Relaxed point defects in ScLuPd10Ni8Ti4 (P4/mmm)

Each is one defect in a periodic cell, named by the atoms that it adds and removes. Nearby atoms may have rearranged, and its site needn't be the most stable one. Unless it was free, the lattice is the bulk crystal's, which may come from another functional.

One Ti vacancy (Lu4Ni32Pd40Sc4Ti15, net moment 1.6 μB), relaxed in r2SCAN:
95
Lattice="10.814 0 0 0 10.814 0 0 0 11.3026" pbc="T T T"
Sc 0.007 0.007 0.02
Pd 2.703 0.003 0.002
Sc 5.4 0.007 0.02
Pd 0.003 2.703 0.002
Lu 2.703 2.703 0.028
Pd 5.404 2.703 0.002
Sc 0.007 5.4 0.02
Pd 2.703 5.404 0.002
Sc 5.4 5.4 0.02
Ni 1.292 1.292 1.938
Ni 4.115 1.292 1.938
Ni 6.747 1.332 1.942
Ni 9.474 1.332 1.942
Ni 1.292 4.115 1.938
Ni 4.115 4.115 1.938
Ni 6.747 4.075 1.942
Ni 9.474 4.075 1.942
Ni 1.332 6.747 1.942
Ni 4.075 6.747 1.942
Ni 6.745 6.745 1.941
Ni 9.476 6.745 1.941
Ni 1.332 9.474 1.942
Ni 4.075 9.474 1.942
Ni 6.745 9.476 1.941
Ni 9.476 9.476 1.941
Ti 0.01 0.01 3.633
Ti 5.397 0.01 3.633
Ti 8.11 2.703 3.612
Ti 0.01 5.397 3.633
Ti 5.397 5.397 3.633
Ti 2.703 8.11 3.612
Ti 8.11 8.11 3.614
Pd 2.703 0.021 3.657
Pd 0.021 2.703 3.657
Pd 5.386 2.703 3.657
Pd 2.703 5.386 3.657
Pd 8.11 5.412 3.667
Pd 5.412 8.11 3.667
Pd 10.809 8.11 3.667
Pd 8.11 10.809 3.667
Pd 6.761 1.355 5.649
Pd 9.46 1.355 5.649
Pd 6.761 4.052 5.649
Pd 9.46 4.052 5.649
Pd 1.355 6.761 5.649
Pd 4.052 6.761 5.649
Pd 1.355 9.46 5.649
Pd 4.052 9.46 5.649
Pd 1.354 1.354 5.659
Pd 4.053 1.354 5.659
Pd 1.354 4.053 5.659
Pd 4.053 4.053 5.659
Pd 6.76 6.76 5.655
Pd 9.461 6.76 5.655
Pd 6.76 9.461 5.655
Pd 9.461 9.461 5.655
Ti 0.019 0.019 7.639
Ti 5.388 0.019 7.639
Pd 8.11 0.001 7.639
Pd 5.412 2.703 7.644
Pd 10.809 2.703 7.644
Ti 0.019 5.388 7.639
Pd 2.703 5.412 7.644
Ti 5.388 5.388 7.639
Pd 8.11 5.406 7.639
Pd 0.001 8.11 7.639
Pd 5.406 8.11 7.639
Pd 2.703 10.809 7.644
Ti 2.703 2.703 7.674
Ti 8.11 2.703 7.691
Ti 2.703 8.11 7.691
Ti 8.11 8.11 7.691
Ni 1.336 1.336 9.366
Ni 4.071 1.336 9.366
Ni 6.736 1.326 9.362
Ni 9.485 1.326 9.362
Ni 1.336 4.071 9.366
Ni 4.071 4.071 9.366
Ni 6.736 4.081 9.362
Ni 9.485 4.081 9.362
Ni 1.326 6.736 9.362
Ni 4.081 6.736 9.362
Ni 6.735 6.735 9.359
Ni 9.486 6.735 9.359
Ni 1.326 9.485 9.362
Ni 4.081 9.485 9.362
Ni 6.735 9.486 9.359
Ni 9.486 9.486 9.359
Lu 8.11 2.703 11.299
Pd 8.11 5.408 11.299
Lu 2.703 8.11 11.299
Pd 5.408 8.11 11.299
Lu 8.11 8.11 11.292
Pd 10.813 8.11 11.299
Pd 8.11 10.813 11.299
